Relaxed structures: Fm-3m Au(100) on Pnnm PtO2(110)

5 cells of Au(100) on 2 of PtO2(110), with [031] along [001]; the film is strained by −1.8% and −3.0% in the plane and +3.7% along its normal. The learned potential PET-MAD placed the film on the substrate, for up to three pairs of terminations. DFT then relaxed up to 6 Å on each side of the interface, with the rest of the substrate held and the rest of the film rigid, and the same atoms of each slab alone.

The interface (Au30O56Pt28), relaxed in r2SCAN+rVV10:
114
Lattice="6.3087 0 0 0 6.3826 0 0 0 48" pbc="T T F"
O 3.151 3.169 6.986
O 6.306 3.169 6.986
O 1.576 5.237 7.906
O 4.73 5.237 7.906
Pt 3.151 0.066 8.182
Pt 6.306 0.066 8.182
O 1.574 1.287 8.191
O 4.728 1.287 8.191
Pt 1.574 3.268 8.184
Pt 4.728 3.268 8.184
O 3.152 3.429 9.439
O 6.306 3.429 9.439
O 0 6.037 10.177
O 3.154 6.037 10.177
O 1.577 1.908 11.073
O 4.731 1.908 11.073
Pt 3.154 3.126 11.393
Pt 6.308 3.126 11.393
Pt 1.577 6.321 11.395
Pt 4.731 6.321 11.395
O 1.576 4.341 11.701
O 4.73 4.341 11.701
O 0 0.242 12.606
O 3.154 0.242 12.606
O 0 2.8 13.375
O 3.154 2.8 13.375
O 1.577 5.104 14.267
O 4.731 5.104 14.267
Pt 1.577 3.125 14.586
Pt 4.731 3.125 14.586
Pt 0 6.316 14.586
Pt 3.154 6.316 14.586
O 1.577 1.146 14.905
O 4.731 1.146 14.905
O 0 3.45 15.797
O 3.154 3.45 15.797
O 0 6.008 16.567
O 3.154 6.008 16.567
O 1.577 1.929 17.459
O 4.731 1.929 17.459
Pt 0 3.142 17.778
Pt 3.154 3.142 17.778
Pt 1.577 6.333 17.778
Pt 4.731 6.333 17.778
O 1.577 4.354 18.096
O 4.731 4.354 18.096
O 0 0.276 18.989
O 3.154 0.276 18.989
O 0 2.833 19.758
O 3.154 2.833 19.758
O 1.577 5.137 20.65
O 4.731 5.137 20.65
Pt 1.577 3.158 20.969
Pt 4.731 3.158 20.969
Pt 0 6.349 20.969
Pt 3.154 6.349 20.969
O 1.577 1.179 21.288
O 4.731 1.179 21.288
O 0 3.483 22.18
O 3.154 3.483 22.18
O 0 6.041 22.949
O 3.154 6.041 22.949
O 1.578 1.933 23.849
O 4.733 1.933 23.851
Pt 0.002 3.145 24.154
Pt 3.155 3.147 24.154
Pt 1.576 6.337 24.16
Pt 4.732 6.337 24.162
O 1.578 4.359 24.469
O 4.733 4.357 24.464
O 0.006 0.212 25.368
O 3.148 0.243 25.368
O 0 2.79 26.114
O 3.15 2.828 26.117
O 1.535 5.076 27.102
O 4.713 5.091 27.051
Pt 1.571 3.098 27.331
Pt 4.724 3.121 27.315
Pt 3.12 6.261 27.443
Pt 6.264 6.29 27.467
O 4.685 1.142 27.736
O 1.562 1.128 27.801
O 0.003 3.192 28.547
O 3.177 3.333 28.588
Au 3.02 5.307 29.975
Au 5.576 6.342 30.089
Au 1.64 1.247 30.385
Au 4.154 2.416 30.456
Au 0.51 3.915 30.473
Au 3.539 0.52 32.412
Au 6.028 1.86 32.425
Au 4.747 4.434 32.365
Au 2.268 3.157 32.474
Au 0.996 5.7 32.466
Au 1.607 1.209 34.554
Au 4.137 2.481 34.553
Au 0.344 3.769 34.567
Au 2.889 5.042 34.567
Au 5.396 6.316 34.553
Au 3.504 0.57 36.674
Au 6.027 1.846 36.674
Au 2.242 3.123 36.674
Au 4.765 4.399 36.674
Au 0.98 5.676 36.674
Au 1.608 1.202 38.82
Au 4.131 2.478 38.82
Au 0.346 3.755 38.82
Au 2.869 5.031 38.82
Au 5.393 6.308 38.82
Au 3.501 0.564 40.957
Au 6.024 1.841 40.957
Au 2.239 3.117 40.957
Au 4.762 4.394 40.957
Au 0.977 5.67 40.957

The strained slab of Fm-3m Au(100) alone (Au30), relaxed in r2SCAN+rVV10:
30
Lattice="6.3087 0 0 0 6.3826 0 0 0 24" pbc="T T F"
Au 1.631 1.214 6.74
Au 4.154 2.491 6.74
Au 0.369 3.767 6.74
Au 2.892 5.044 6.739
Au 5.416 6.32 6.74
Au 3.522 0.575 8.837
Au 6.046 1.851 8.836
Au 2.26 3.128 8.837
Au 4.784 4.404 8.836
Au 0.999 5.681 8.836
Au 1.628 1.212 10.952
Au 4.152 2.488 10.952
Au 0.366 3.765 10.952
Au 2.89 5.041 10.952
Au 5.413 6.318 10.952
Au 3.519 0.572 13.063
Au 6.043 1.849 13.063
Au 2.258 3.125 13.063
Au 4.781 4.402 13.063
Au 0.996 5.678 13.063
Au 1.623 1.204 15.209
Au 4.147 2.481 15.209
Au 0.362 3.757 15.209
Au 2.885 5.034 15.209
Au 5.409 6.311 15.209
Au 3.517 0.567 17.346
Au 6.04 1.844 17.346
Au 2.255 3.12 17.346
Au 4.778 4.397 17.346
Au 0.993 5.673 17.346
